Relaxed structures from a DFT study of CH3C(CH2)CH2 adsorbed on Al-terminated RuAl(100) precovered with 1.9 tmm per nm²

They can include metastable forms and reference structures, such as a clean host or a free molecule. Learned potentials proposed many of the starting structures, and made any amorphous part.

A slab (Al48C12H19Ru36), relaxed in rev-vdW-DF2 with the first 48 atoms held:
115
Lattice="10.7907 0 0 -4.1503 9.9606 0 0 0 25" pbc="T T F"
Al 0 0 6
Al 4.15 0.83 6
Al 8.3 1.66 6
Al 1.66 2.49 6
Al 5.81 3.32 6
Al -0.83 4.15 6
Al 3.32 4.98 6
Al 7.471 5.81 6
Al 0.83 6.64 6
Al 4.98 7.471 6
Al -1.66 8.3 6
Al 2.49 9.131 6
Ru 2.075 0.415 7.496
Ru 6.225 1.245 7.496
Ru -0.415 2.075 7.496
Ru 3.735 2.905 7.496
Ru 7.886 3.735 7.496
Ru 1.245 4.565 7.496
Ru 5.395 5.395 7.496
Ru -1.245 6.225 7.496
Ru 2.905 7.056 7.496
Ru 7.055 7.886 7.496
Ru 0.415 8.716 7.496
Ru 4.565 9.546 7.496
Al 0 0 8.993
Al 4.15 0.83 8.993
Al 8.3 1.66 8.993
Al 1.66 2.49 8.993
Al 5.81 3.32 8.993
Al -0.83 4.15 8.993
Al 3.32 4.98 8.993
Al 7.471 5.81 8.993
Al 0.83 6.64 8.993
Al 4.98 7.471 8.993
Al -1.66 8.3 8.993
Al 2.49 9.131 8.993
Ru 2.075 0.415 10.489
Ru 6.225 1.245 10.489
Ru -0.415 2.075 10.489
Ru 3.735 2.905 10.489
Ru 7.886 3.735 10.489
Ru 1.245 4.565 10.489
Ru 5.395 5.395 10.489
Ru -1.245 6.225 10.489
Ru 2.905 7.056 10.489
Ru 7.055 7.886 10.489
Ru 0.415 8.716 10.489
Ru 4.565 9.546 10.489
Al 4.167 0.821 11.984
Al 8.283 1.677 11.971
Al 1.634 2.475 11.973
Al 5.824 3.339 11.98
Al -0.829 4.163 11.968
Al 3.34 5.01 11.988
Al 7.462 5.782 11.999
Al 0.842 6.66 11.989
Al 4.982 7.458 11.988
Al -1.664 8.306 11.989
Al 2.449 9.096 11.999
Al -4.128 9.948 11.96
Ru 3.703 2.911 13.434
Ru 4.525 9.544 13.433
Ru 2.126 0.425 13.542
Ru 6.245 1.216 13.534
Ru -0.448 2.068 13.484
Ru 1.295 4.551 13.517
Ru -1.265 6.246 13.513
Ru 7.063 7.841 13.53
Ru 7.901 3.706 13.56
Ru 5.39 5.455 13.596
Ru 2.953 7.035 13.596
Ru 0.368 8.762 13.577
Al 5.794 3.316 14.705
Al -0.801 4.16 14.734
Al 0.83 6.64 14.734
Al 6.644 9.946 14.663
Al 1.585 2.46 14.914
Al 2.42 9.102 14.94
Al 4.163 0.978 15.005
Al 8.326 1.561 15.004
Al 3.362 4.889 15.022
Al 7.485 5.782 14.983
Al 4.989 7.62 15.023
Al -1.686 8.306 14.987
C 8.469 0.892 17.048
C 4.055 1.732 17.047
C 1.704 2.482 17.048
C 3.089 2.814 17.144
C 3.474 4.212 17.071
C 4.883 8.363 17.059
C 2.542 9.13 17.077
C 3.925 9.454 17.148
C 7.58 5.991 17.171
C -1.894 8.122 17.165
H 5.077 2.022 17.334
H 6.632 6.517 17.312
H -2.793 8.733 17.304
H 9.506 1.09 17.357
H 1.425 1.468 17.359
H 0.994 3.248 17.383
H 4.503 4.417 17.396
C -2.025 6.73 17.392
H 2.263 8.115 17.384
H 5.899 8.648 17.367
H 1.835 9.899 17.401
H -0.817 4.923 17.471
H 7.574 4.96 17.543
H 0.134 6.45 17.45
H 3.736 0.841 17.608
H 7.774 1.562 17.576
H 2.761 4.877 17.582
H 4.548 7.476 17.62
H -0.986 8.588 17.566
C -0.795 5.973 17.804
H -0.752 5.961 18.908

A slab (Al48C12H19Ru36), relaxed in rev-vdW-DF2 with the first 48 atoms held:
115
Lattice="10.7907 0 0 -4.1503 9.9606 0 0 0 25" pbc="T T F"
Al 0 0 6
Al 4.15 0.83 6
Al 8.3 1.66 6
Al 1.66 2.49 6
Al 5.81 3.32 6
Al -0.83 4.15 6
Al 3.32 4.98 6
Al 7.471 5.81 6
Al 0.83 6.64 6
Al 4.98 7.471 6
Al -1.66 8.3 6
Al 2.49 9.131 6
Ru 2.075 0.415 7.496
Ru 6.225 1.245 7.496
Ru -0.415 2.075 7.496
Ru 3.735 2.905 7.496
Ru 7.886 3.735 7.496
Ru 1.245 4.565 7.496
Ru 5.395 5.395 7.496
Ru -1.245 6.225 7.496
Ru 2.905 7.056 7.496
Ru 7.055 7.886 7.496
Ru 0.415 8.716 7.496
Ru 4.565 9.546 7.496
Al 0 0 8.993
Al 4.15 0.83 8.993
Al 8.3 1.66 8.993
Al 1.66 2.49 8.993
Al 5.81 3.32 8.993
Al -0.83 4.15 8.993
Al 3.32 4.98 8.993
Al 7.471 5.81 8.993
Al 0.83 6.64 8.993
Al 4.98 7.471 8.993
Al -1.66 8.3 8.993
Al 2.49 9.131 8.993
Ru 2.075 0.415 10.489
Ru 6.225 1.245 10.489
Ru -0.415 2.075 10.489
Ru 3.735 2.905 10.489
Ru 7.886 3.735 10.489
Ru 1.245 4.565 10.489
Ru 5.395 5.395 10.489
Ru -1.245 6.225 10.489
Ru 2.905 7.056 10.489
Ru 7.055 7.886 10.489
Ru 0.415 8.716 10.489
Ru 4.565 9.546 10.489
Al 4.146 0.813 11.973
Al 8.283 1.662 11.967
Al 1.655 2.506 11.954
Al 5.844 3.353 11.995
Al -0.816 4.12 11.972
Al 3.34 5.013 12.011
Al 7.44 5.814 11.994
Al 0.859 6.677 11.994
Al 4.945 7.441 12.018
Al -1.665 8.302 11.963
Al 2.494 9.105 11.993
Al 6.643 9.941 11.975
Ru 3.776 2.918 13.435
Ru -1.225 6.189 13.431
Ru 2.071 0.422 13.495
Ru 6.175 1.261 13.522
Ru -0.419 2.036 13.487
Ru 7.913 3.783 13.531
Ru 1.241 4.62 13.527
Ru 7.013 7.87 13.534
Ru 4.584 9.521 13.515
Ru 5.412 5.405 13.636
Ru 0.411 8.745 13.553
Ru 2.879 6.99 13.658
Al 8.281 1.66 14.706
Al 1.667 2.517 14.669
Al -1.681 8.286 14.689
Al 2.495 9.139 14.767
Al -0.795 4.069 14.916
Al 4.086 0.92 14.992
Al 5.893 3.34 14.953
Al 3.331 4.84 15.034
Al 7.598 5.861 15.005
Al 0.72 6.656 15.022
Al 4.961 7.473 15.013
Al -4.134 9.954 14.956
C 3.904 1.57 17.039
C -0.828 4.186 17.048
C -2.435 6.059 17.042
C 5.722 3.244 17.082
C 3.398 4.07 17.064
C -1.062 5.591 17.141
C 0.071 6.492 17.068
C 6.622 9.731 17.131
C 4.326 2.956 17.15
C 5.152 7.704 17.204
H 2.859 1.389 17.33
H 2.366 3.819 17.347
H 6.001 7.029 17.342
H -2.554 7.111 17.338
H -3.261 9.134 17.268
H 8.465 1.015 17.421
H 6.401 2.445 17.404
H 9.131 3.538 17.35
H 0.149 3.827 17.392
H 6.021 4.237 17.432
H -0.144 7.519 17.394
C 5.386 9.083 17.391
H 0.076 0.792 17.52
H 3.255 9.524 17.498
H 4.578 0.879 17.568
H 3.747 4.951 17.626
H 7.669 5.423 17.622
H 0.969 6.097 17.565
H 4.204 7.315 17.591
C 4.227 9.945 17.803
H 8.371 0.051 18.906

A slab (Al48C12H19Ru36), relaxed in rev-vdW-DF2 with the first 48 atoms held:
115
Lattice="10.7907 0 0 -4.1503 9.9606 0 0 0 25" pbc="T T F"
Al 0 0 6
Al 4.15 0.83 6
Al 8.3 1.66 6
Al 1.66 2.49 6
Al 5.81 3.32 6
Al -0.83 4.15 6
Al 3.32 4.98 6
Al 7.471 5.81 6
Al 0.83 6.64 6
Al 4.98 7.471 6
Al -1.66 8.3 6
Al 2.49 9.131 6
Ru 2.075 0.415 7.496
Ru 6.225 1.245 7.496
Ru -0.415 2.075 7.496
Ru 3.735 2.905 7.496
Ru 7.886 3.735 7.496
Ru 1.245 4.565 7.496
Ru 5.395 5.395 7.496
Ru -1.245 6.225 7.496
Ru 2.905 7.056 7.496
Ru 7.055 7.886 7.496
Ru 0.415 8.716 7.496
Ru 4.565 9.546 7.496
Al 0 0 8.993
Al 4.15 0.83 8.993
Al 8.3 1.66 8.993
Al 1.66 2.49 8.993
Al 5.81 3.32 8.993
Al -0.83 4.15 8.993
Al 3.32 4.98 8.993
Al 7.471 5.81 8.993
Al 0.83 6.64 8.993
Al 4.98 7.471 8.993
Al -1.66 8.3 8.993
Al 2.49 9.131 8.993
Ru 2.075 0.415 10.489
Ru 6.225 1.245 10.489
Ru -0.415 2.075 10.489
Ru 3.735 2.905 10.489
Ru 7.886 3.735 10.489
Ru 1.245 4.565 10.489
Ru 5.395 5.395 10.489
Ru -1.245 6.225 10.489
Ru 2.905 7.056 10.489
Ru 7.055 7.886 10.489
Ru 0.415 8.716 10.489
Ru 4.565 9.546 10.489
Al 4.151 0.842 11.993
Al 8.287 1.679 11.974
Al 1.682 2.496 11.992
Al 5.789 3.283 11.99
Al -0.82 4.179 11.977
Al 3.31 4.971 11.981
Al 7.488 5.815 11.976
Al 0.804 6.617 12
Al 4.982 7.488 11.963
Al -1.655 8.312 11.995
Al 2.49 9.128 11.967
Al -4.136 9.928 11.98
Ru -0.401 2.052 13.431
Ru 5.403 5.365 13.435
Ru 6.272 1.249 13.544
Ru 7.847 3.754 13.522
Ru 2.878 7.029 13.511
Ru 7.097 7.861 13.535
Ru 0.413 8.69 13.514
Ru 4.575 9.6 13.512
Ru 2.046 0.426 13.561
Ru 3.69 2.935 13.592
Ru 1.303 4.561 13.58
Ru -1.291 6.259 13.577
Al 4.155 0.828 14.736
Al -0.835 4.148 14.681
Al 4.979 7.475 14.669
Al 2.506 9.117 14.752
Al 5.799 3.265 14.935
Al 6.634 9.887 14.932
Al 8.408 1.742 14.979
Al 1.544 2.475 15.033
Al 3.438 5.035 15.02
Al 7.356 5.792 15.013
Al 0.81 6.606 14.955
Al -1.623 8.333 15.003
C 9.097 1.995 17.016
C 10.604 0.057 17.056
C -0.345 1.471 17.139
C 0.836 2.315 17.079
C 5.734 3.382 17.07
C 5.506 4.786 17.149
C 4.135 5.259 17.054
C 6.656 5.675 17.06
H -0.159 5.697 17.21
C 0.548 6.531 17.153
C -1.316 8.191 17.17
H 9 3.063 17.264
H 4.003 6.316 17.326
H 5.567 9.421 17.304
H 4.896 2.736 17.362
H 6.707 3.02 17.413
H 0.671 3.347 17.421
H 6.443 6.709 17.368
H -2.065 7.422 17.393
C 0.04 7.822 17.383
H 0.719 9.89 17.433
H 1.548 6.306 17.538
H 2.041 8.674 17.493
H -3.414 9.603 17.462
H 8.367 1.401 17.587
H 1.703 1.869 17.59
H 3.433 4.622 17.616
H 7.527 5.279 17.606
H -1.576 9.176 17.572
C 1.005 8.893 17.803
H 1.003 8.944 18.907

A slab (Al48C8H12Ru36), relaxed in rev-vdW-DF2 with the first 48 atoms held:
104
Lattice="10.7907 0 0 -4.1503 9.9606 0 0 0 25" pbc="T T F"
Al 0 0 6
Al 4.15 0.83 6
Al 8.3 1.66 6
Al 1.66 2.49 6
Al 5.81 3.32 6
Al -0.83 4.15 6
Al 3.32 4.98 6
Al 7.471 5.81 6
Al 0.83 6.64 6
Al 4.98 7.471 6
Al -1.66 8.3 6
Al 2.49 9.131 6
Ru 2.075 0.415 7.496
Ru 6.225 1.245 7.496
Ru -0.415 2.075 7.496
Ru 3.735 2.905 7.496
Ru 7.886 3.735 7.496
Ru 1.245 4.565 7.496
Ru 5.395 5.395 7.496
Ru -1.245 6.225 7.496
Ru 2.905 7.056 7.496
Ru 7.055 7.886 7.496
Ru 0.415 8.716 7.496
Ru 4.565 9.546 7.496
Al 0 0 8.993
Al 4.15 0.83 8.993
Al 8.3 1.66 8.993
Al 1.66 2.49 8.993
Al 5.81 3.32 8.993
Al -0.83 4.15 8.993
Al 3.32 4.98 8.993
Al 7.471 5.81 8.993
Al 0.83 6.64 8.993
Al 4.98 7.471 8.993
Al -1.66 8.3 8.993
Al 2.49 9.131 8.993
Ru 2.075 0.415 10.489
Ru 6.225 1.245 10.489
Ru -0.415 2.075 10.489
Ru 3.735 2.905 10.489
Ru 7.886 3.735 10.489
Ru 1.245 4.565 10.489
Ru 5.395 5.395 10.489
Ru -1.245 6.225 10.489
Ru 2.905 7.056 10.489
Ru 7.055 7.886 10.489
Ru 0.415 8.716 10.489
Ru 4.565 9.546 10.489
Al 4.158 0.817 11.976
Al 8.279 1.666 11.971
Al 1.655 2.512 11.955
Al 5.846 3.338 11.994
Al -0.816 4.129 11.975
Al 3.33 5.012 12.01
Al 7.441 5.805 11.99
Al 0.852 6.673 11.998
Al 4.945 7.44 11.999
Al -1.653 8.301 11.959
Al 2.488 9.106 11.995
Al 6.639 9.949 11.956
Ru 3.774 2.919 13.442
Ru -1.234 6.196 13.441
Ru 2.089 0.425 13.482
Ru 6.186 1.254 13.541
Ru -0.424 2.058 13.485
Ru 7.914 3.781 13.539
Ru 1.237 4.62 13.547
Ru 7.041 7.864 13.505
Ru 4.56 9.53 13.511
Ru 5.409 5.37 13.614
Ru 0.413 8.746 13.561
Ru 2.856 6.991 13.661
Al 8.285 1.671 14.742
Al 1.667 2.514 14.677
Al -1.67 8.296 14.71
Al 4.974 7.447 14.813
Al 2.482 9.135 14.807
Al -4.13 9.957 14.763
Al -0.804 4.091 14.937
Al 4.096 0.928 15.001
Al 5.896 3.325 14.965
Al 3.326 4.841 15.046
Al 7.582 5.851 15.011
Al 0.698 6.658 15.042
C 3.888 1.583 17.042
C -2.482 6.093 17.039
C 5.723 3.237 17.09
C 3.407 4.087 17.072
C -0.87 4.221 17.064
C 0.025 6.525 17.081
C 4.325 2.964 17.157
C -1.11 5.626 17.154
H 2.839 1.414 17.322
H -2.62 7.153 17.301
H 6.395 2.431 17.41
H 9.092 3.567 17.361
H 2.373 3.846 17.36
H 0.106 3.868 17.419
H 6.031 4.228 17.439
H -0.188 7.556 17.397
H 4.55 0.884 17.576
H 3.765 4.969 17.625
H 7.611 5.468 17.616
H 0.918 6.133 17.591
